Relaxed crystal structures

La3InTe2 (Immm), relaxed in r2SCAN+rVV10:
{"group": "Immm", "cell": {"a": 4.497, "b": 6.496, "c": 14.111}, "sites": [["La", "2a", 0, 0, 0], ["La", "4i", 0, 0, 0.3338], ["In", "2d", 0.5, 0, 0.5], ["Te", "4j", 0.5, 0, 0.1677]]}

La3GaSe2 (Immm), relaxed in r2SCAN+rVV10:
{"group": "Immm", "cell": {"a": 4.273, "b": 6.144, "c": 13.334}, "sites": [["La", "2a", 0, 0, 0], ["La", "4i", 0, 0, 0.3321], ["Ga", "2d", 0.5, 0, 0.5], ["Se", "4j", 0.5, 0, 0.1669]]}

La2SnSe (R-3m), relaxed in r2SCAN+rVV10:
{"group": "R-3m", "cell": {"a": 4.496, "c": 21.93}, "sites": [["Sn", "3a", 0, 0, 0], ["Se", "3b", 0, 0, 0.5], ["La", "6c", 0, 0, 0.248]]}
